Relaxed structures: amorphous As40Sb20Se40

A learned potential made each cell by melting and quenching, and set its density. DFT then relaxed only the atoms.

A cell of the glass (32 As, 16 Sb and 32 Se atoms), relaxed in r2SCAN-D3:
80
Lattice="13.3555 0 0 0 13.3555 0 0 0 13.3555" pbc="T T T"
Se 7.41 10.994 0.206
Sb 10.002 11.3 0.197
Se 0.596 8.471 0.536
Se 13.211 4.775 0.824
Se 0.568 12.715 0.831
Se 7.58 3.25 0.901
As 3.571 4.366 0.856
As 10.616 8.828 1.128
Se 6.585 7.293 1.242
Se 4.202 12.447 1.537
As 1.083 1.559 1.694
As 2.177 11.308 1.938
As 6.856 9.55 2.042
Sb 2.38 7.603 2.202
As 1.674 4.991 2.357
Sb 9.675 3.036 2.483
Sb 5.084 2.978 2.604
Se 10.3 5.54 2.652
As 12.12 9.928 2.784
As 9.031 8.993 3.026
As 2.918 1.095 3.263
Se 10.08 11.071 3.715
Se 12.317 7.927 4.115
Se 4.931 4.986 4.165
As 2.051 12.278 4.234
Se 12.13 0.386 4.376
Sb 12.921 2.848 4.404
Sb 8.581 5.908 4.575
As 1.262 8.239 4.677
Se 4.157 11.224 4.679
Se 8.666 3.287 4.883
Se 2.005 2.459 5.147
As 7.419 0.346 5.523
As 1.611 5.975 5.746
Se 5.276 1.442 5.969
As 7.17 11.269 6.184
As 13.331 11.019 6.33
Sb 5.959 3.935 6.359
Sb 10.051 8.86 6.616
Se 10.106 6.229 6.665
As 12.138 13.203 6.747
As 3.622 10.173 6.803
Se 12.186 3.281 6.936
As 3.572 6.716 7.025
Se 8.699 0.781 7.506
As 1.905 11.681 7.75
As 9.123 11.747 7.705
Sb 0.677 1.537 7.864
Se 3.875 4.463 7.885
Se 12.255 9.447 7.907
Sb 13.255 5.672 7.988
As 5.632 10.995 8.086
As 6.317 8.584 8.198
Se 4.078 0.646 9.013
As 2.179 7.591 8.996
As 8.675 8.634 8.98
As 5.999 2.019 9.633
Se 1.199 4.22 9.708
Se 12.646 0.598 9.875
Sb 1.496 10.101 9.856
As 11.138 4.298 10.039
As 8.456 10.854 9.97
As 8.795 3.78 10.642
As 9.405 1.33 10.654
Sb 5.702 8.538 10.829
Se 3.522 7.05 10.867
Se 7.177 0.369 10.985
Se 6.84 6.238 10.961
Se 10.615 10.79 11.028
As 3.005 13.29 11.034
Se 11.388 6.432 11.226
Se 3.577 10.93 11.19
Se 5.001 3.291 11.341
Sb 12.633 2.577 11.551
Sb 0.518 6.329 12.213
Se 10.553 1.288 12.751
Sb 8.483 6.984 12.791
Sb 4.661 1.104 12.874
As 9.322 4.41 12.969
As 2.388 2.5 13.153

A cell of the glass (32 As, 16 Sb and 32 Se atoms), relaxed in r2SCAN-D3:
80
Lattice="13.3555 0 0 0 13.3555 0 0 0 13.3555" pbc="T T T"
Sb 1.433 2.722 0.06
Se 8.742 0.62 0.225
Se 5.123 2.579 0.398
Se 5.611 10.179 0.898
Sb 4.255 13.186 0.91
Se 12.569 1.699 1.014
Se 2.131 8.222 0.97
Se 11.121 10.29 1.006
Sb 11.018 3.676 1.501
As 7.57 8.847 1.47
As 8.905 10.952 1.59
As 6.701 2.992 2.169
As 6.319 5.413 2.231
As 12.388 7.189 2.182
Se 9.987 7.007 2.547
Sb 3.022 10.832 2.519
Se 12.95 4.94 2.754
As 3.907 5.669 2.907
Se 0.435 11.367 2.917
As 3.311 3.235 3.127
Se 3.822 13.203 3.531
Se 6.813 8.823 3.781
Sb 1.052 0.923 4.201
As 5.36 2.506 4.239
Se 8.922 3.697 4.364
As 7.416 5.586 4.474
Se 11.706 1.627 4.777
As 9.949 6.963 4.971
Sb 9.92 13.155 5.131
Se 2.078 3.119 5.216
As 8.706 9.162 5.223
Se 4.099 6.066 5.252
Se 2.679 9.249 5.347
Sb 0.442 10.618 5.414
As 12.105 8.237 5.48
As 5.729 4.425 5.827
As 0.297 6.413 6.148
Se 1.325 13.078 6.6
Sb 10.062 3.432 6.738
Se 6.584 11.718 6.728
Se 11.02 11.621 6.953
Se 8.837 1.169 7.051
As 4.69 13.168 7.125
Se 7.676 8.138 7.151
As 1.965 7.885 7.28
Sb 12.365 0.322 7.864
As 11.673 8.435 7.962
Sb 5.678 9.644 7.95
Se 12.367 6.117 8.19
Se 0.482 9.461 8.374
As 5.709 1.662 8.459
Se 8.302 4.024 8.699
As 2.012 2.532 8.784
As 3.159 4.737 8.762
As 3.591 12.308 9.201
As 7.122 0.135 9.793
As 3.758 1.324 9.987
Sb 8.707 6.261 9.977
Se 6.134 6.698 10.067
Se 13.257 12.668 10.112
Se 6.485 10.036 10.417
Se 10.496 1.584 10.48
Sb 5.084 4.354 10.632
As 1.676 5.716 10.556
Sb 0.348 3.359 10.749
As 5.375 12.142 10.912
Se 3.022 9.324 11.022
As 9.893 11.318 10.97
Sb 8.083 2.024 11.501
As 12.509 8.306 11.492
As 11.462 13.101 11.723
Se 3.333 5.298 12.332
As 10.413 9.291 12.301
As 11.138 4.861 12.401
Se 8.818 5.605 12.493
Sb 1.053 9.9 12.616
As 8.164 11.82 12.698
Sb 4.388 8.147 12.888
Se 2.024 0.22 13.029
As 12.772 6.512 13.125

A cell of the glass (32 As, 16 Sb and 32 Se atoms), relaxed in r2SCAN-D3:
80
Lattice="13.3555 0 0 0 13.3555 0 0 0 13.3555" pbc="T T T"
Se 3.693 11.748 0.018
Se 10.182 11.774 0.398
As 5.276 4.744 0.603
Sb 1.47 12.865 1.039
As 8.077 10.821 1.094
As 7.08 3.093 1.239
Se 6.012 0.949 1.307
Se 8.886 8.676 1.802
Se 12.659 10.085 1.916
Se 11.895 1.055 2.016
As 1.666 10.228 2.131
As 4.031 2.117 2.187
Sb 12.435 7.509 2.246
As 9.863 13.169 2.345
As 5.47 5.81 2.972
Se 2.448 0.594 3.176
Se 12.886 4.152 3.322
Se 1.342 7.403 3.469
As 6.898 3.89 3.651
Se 3.534 4.692 3.93
As 6.442 11.363 3.855
Sb 9.72 9.22 4.213
As 10.75 11.701 4.23
Sb 12.365 1.892 4.479
As 4.867 2.712 4.468
Sb 10.033 5.221 4.605
Se 7.416 0.075 4.665
Se 4.397 11.803 5.007
Se 9.928 2.632 5.17
Sb 0.65 5.558 5.252
As 7.343 9.602 5.279
Se 1.348 11.304 5.267
As 9.291 12.746 5.957
Se 11.721 6.421 6.145
As 12.797 10.186 6.258
Sb 2.814 9.495 6.423
Se 8.651 5.759 6.949
As 2.736 0.92 7.003
Sb 5.996 5.219 7.1
Se 0.18 3.18 7.171
As 8.068 10.955 7.187
Sb 4.907 12.638 7.418
Se 5.379 7.718 7.493
As 12.297 12.273 7.456
Se 0.658 8.635 7.685
As 10.032 9.572 7.761
Se 7.521 2.274 8.027
Sb 9.799 3.527 8.182
As 3.177 4.64 8.328
As 0.941 13.309 8.474
Se 3.693 10.705 8.621
As 0.705 4.929 8.726
Se 3.625 2.275 8.776
As 12.738 1.673 9.355
Se 9.613 13.221 9.358
Sb 9.024 7.826 9.539
Sb 11.213 11.211 9.678
Se 11.423 6.742 9.85
As 5.848 7.918 9.869
As 6.311 5.46 10.056
As 7.18 2.54 10.427
As 0.833 3.244 10.536
Sb 3.314 7.535 10.646
As 1.352 12.103 10.562
As 3.956 4.953 10.668
Se 9.326 3.588 10.797
Se 6.596 11.821 11.054
Se 12.868 0.019 11.437
Sb 3.561 0.208 11.368
Sb 8.368 0.327 11.569
Se 9.372 9.232 11.695
As 11.288 6.239 12.205
As 7.142 9.848 12.332
Sb 12.589 3.886 12.553
Se 6.797 6.036 12.701
Se 2.45 1.827 12.91
As 0.046 7.282 13.086
As 2.073 9.756 13.08
Se 3.668 7.988 13.181
Se 1.332 5.272 13.283

A cell of the glass (32 As, 16 Sb and 32 Se atoms), relaxed in r2SCAN-D3:
80
Lattice="13.3555 0 0 0 13.3555 0 0 0 13.3555" pbc="T T T"
Sb 1.093 6.157 0.503
As 5.78 7.024 0.656
Se 0.849 0.229 0.762
Sb 2.218 2.536 0.772
Sb 7.615 10.567 0.834
Se 7.873 3.965 1.004
As 4.368 5.059 1.242
As 8.878 0.658 1.435
As 8.069 6.315 1.437
Se 9.805 11.778 1.376
Se 2.878 9.286 1.58
As 12.862 10.029 1.778
Se 0.309 4.044 1.944
Se 5.274 1.543 2.064
As 0.956 8.116 2.468
As 6.065 3.77 2.565
Sb 1.266 11.893 2.787
Se 6.309 11.463 2.928
Sb 4.837 8.163 2.967
Se 10.338 1.577 3.139
As 7.085 0.341 3.2
Se 3.524 5.988 3.376
As 11.105 7.907 3.525
As 7.539 6.559 3.863
Se 8.829 8.561 3.997
Se 11.078 5.536 4.149
As 8.939 4.703 4.722
Sb 10.527 12.882 4.745
Se 13.176 12.973 4.722
Se 1.865 3.754 5.307
Se 11.665 9.44 5.363
As 0.743 9.29 5.517
Sb 3.03 0.582 5.882
As 0.245 6.917 6.015
Sb 13.079 2.605 6.387
Se 6.921 12.606 6.462
As 7.751 1.506 6.619
As 2.36 5.696 6.608
Se 3.622 11.447 6.633
As 10.215 1.045 7.016
Se 8.87 5.012 7.095
As 9.619 7.285 7.455
Se 4.423 1.945 7.607
As 7.235 8.554 7.599
As 5.55 6.797 7.754
As 1.449 1.14 7.922
Sb 1.63 10.304 7.936
As 12.35 6.971 8.136
Se 0.065 12.452 8.272
Se 12.792 4.264 8.357
Se 10.015 12.505 8.468
Se 12.035 9.39 8.716
As 1.812 4.773 8.819
As 6.977 1.776 9.009
Sb 6.808 12.377 9.123
As 4.701 8.548 9.277
Sb 3.956 13.136 9.325
Sb 6.566 5.097 9.572
Se 1.467 6.986 9.725
As 9.862 6.724 9.858
As 6.992 9.097 9.967
Se 8.945 2.38 10.286
Se 12.039 1.43 10.534
As 10.425 9.053 10.471
As 9.932 0.237 10.643
Sb 0.694 12.971 10.933
As 7.724 6.952 11.026
Se 4.531 4.869 11.21
Se 3.174 10.982 11.318
Sb 3.578 7.285 11.362
Se 4.288 1.318 11.517
Se 1.034 3.177 11.934
As 12.469 6.185 11.948
Se 12.161 11.534 11.902
Se 6.854 12.368 12.499
As 11.333 8.249 12.667
As 0.034 9.651 12.736
Se 10.759 4.756 12.837
Sb 4.27 12.561 13.018
Sb 12.139 2.637 13.192

A cell of the glass (32 As, 16 Sb and 32 Se atoms), relaxed in r2SCAN-D3:
80
Lattice="13.3555 0 0 0 13.3555 0 0 0 13.3555" pbc="T T T"
Se 9.634 8.983 0.282
Sb 7.278 2.371 0.523
Sb 8.964 6.484 0.577
As 5.083 11.922 0.586
As 5.946 8.549 0.69
Se 1.778 9.823 0.96
As 2.747 3.259 1.214
As 12.572 2.198 1.347
As 10.455 3.425 1.484
Se 6.232 4.545 1.601
As 11.247 5.748 1.73
As 11.544 9.002 1.726
As 11.175 11.438 1.802
Se 4.923 10.076 2.218
Se 3.223 1.13 2.294
Se 6.972 0.873 2.631
As 0.778 3.571 2.733
Se 3.715 6.627 2.734
As 4.257 4.283 2.922
As 9.339 0.647 3.011
Se 12.756 12.164 3.483
Se 9.306 6.627 3.603
As 9.55 3.008 3.754
As 10.123 8.864 3.769
As 1.505 1.531 3.971
Se 13.049 6.742 4.244
Sb 5.568 7.408 4.493
As 0.348 10.18 4.521
Se 11.532 2.829 5.04
Sb 7.034 11.518 5.052
Se 9.158 13.027 5.219
Se 5.109 13.332 5.301
As 11.967 8.557 5.402
Sb 1.839 6.337 5.622
Se 4.069 9.197 5.635
As 2.911 2.687 5.709
As 7.422 4.779 6.147
As 5.016 5.43 6.241
Se 1.127 4.005 6.645
Se 8.287 8.1 6.659
Se 0.689 11.055 6.812
As 13.335 13.336 6.844
As 3.868 12.267 7.061
As 2.288 0.845 7.246
Sb 7.549 2.349 7.236
Sb 10.411 2.706 7.413
Se 6.976 11.399 7.648
Se 10.567 5.396 7.748
Se 1.277 7.761 7.712
As 10.713 10.52 7.786
As 3.518 8.662 7.93
As 8.23 6.122 8.048
As 5.038 6.754 8.32
As 8.469 9.703 8.472
Se 4.417 3.201 8.976
Sb 10.348 12.91 8.975
Se 4.622 13.071 9.262
As 12.984 13.216 9.323
Se 13.174 2.289 9.427
As 2.965 1.429 9.617
Se 11.494 9.351 9.725
Se 7.985 2.869 9.764
Sb 3.255 5.357 9.817
Sb 11.602 5.642 10.479
Se 5.652 9.344 10.712
Se 2.059 10.728 10.746
Sb 7.399 0.494 10.758
As 11.487 2.964 11.025
Se 9.229 5.758 11.38
Sb 10.028 11.323 11.392
Se 4.752 5.56 11.923
Sb 0.21 9.566 12.156
Se 5.432 1.251 12.343
Sb 3.947 8.026 12.265
Se 9.211 0.417 12.578
As 13.343 3.322 12.643
As 6.63 10.468 12.561
Sb 12.394 12.121 12.809
Sb 2.498 11.955 13.048
Se 12.938 5.655 13.128

A cell of the glass (32 As, 16 Sb and 32 Se atoms), relaxed in r2SCAN-D3:
80
Lattice="13.3555 0 0 0 13.3555 0 0 0 13.3555" pbc="T T T"
Se 10.394 11.216 0.205
Sb 10.94 1.119 0.263
Se 2.701 8.515 0.536
As 8.478 9.787 0.461
As 5.625 0.082 0.59
Se 11.359 3.594 0.872
Se 4.517 5.086 0.882
Se 9.535 7.747 1.193
As 5.589 11.151 1.591
Se 7.317 1.29 1.83
Sb 0.114 3.297 2.425
Sb 12.779 10.422 2.437
Se 2.51 13.351 2.489
Se 0.393 5.867 2.612
Se 7.732 10.735 2.558
As 10.208 0.309 2.806
As 8.849 3.978 2.881
Sb 3.954 2.127 3.058
As 12.527 13.209 3.314
Se 1.408 9.202 3.678
Se 6.353 6.573 3.82
Se 10.949 9.609 3.846
Sb 4.209 11.882 3.83
Se 10.312 5.502 3.965
Sb 2.567 5.826 4.067
As 9.68 2.109 4.331
As 6.761 4.258 4.264
Se 5.429 0.688 4.633
Se 2.367 3.298 4.813
Sb 11.924 3.469 4.863
Se 12.979 0.728 5.394
Sb 7.838 7.729 5.609
Sb 13.193 8.399 5.585
Se 6.529 9.982 5.877
As 8.134 4.235 6.371
Se 1.709 6.596 6.397
Se 9.55 12.249 6.37
Se 0.652 10.702 6.586
As 5.07 4.845 7.077
Sb 4.285 9.471 7.095
As 6.382 2.764 7.36
As 10.491 10.231 7.368
Se 10.732 6.234 7.559
Sb 11.241 0.306 7.732
As 7.151 6.1 7.659
Se 3.898 11.932 7.787
As 12.523 11.344 8.348
Se 3.299 2.456 8.458
As 10.881 4.038 8.491
As 13.348 3.96 8.456
Sb 6.364 12.429 8.521
As 12.093 7.611 8.958
As 3.79 4.7 9.196
Se 5.422 8.636 9.29
Se 9.228 9.782 9.413
As 7.168 2.751 9.719
As 0.394 5.975 9.854
Se 13.105 2.163 10.073
Se 1.75 8.966 10.234
As 2.189 11.387 10.431
Se 10.421 13.352 10.402
As 5.77 0.842 10.482
Sb 2.204 1.412 10.546
As 6.209 10.57 10.467
As 5.752 4.521 10.687
As 9.038 6.285 10.698
As 10.443 4.238 10.936
Sb 11.089 10.882 10.992
As 11.02 7.633 11.229
Se 4.256 11.318 11.711
As 12.366 5.572 11.83
Se 2.431 3.332 12.231
As 7.327 13.166 12.157
Sb 3.974 6.853 12.393
As 0.811 9.038 12.467
Se 0.889 11.475 12.54
As 4.793 3.277 12.664
Se 6.243 8.058 12.759
As 8.367 1.869 13.091
Sb 7.959 6.156 13.179
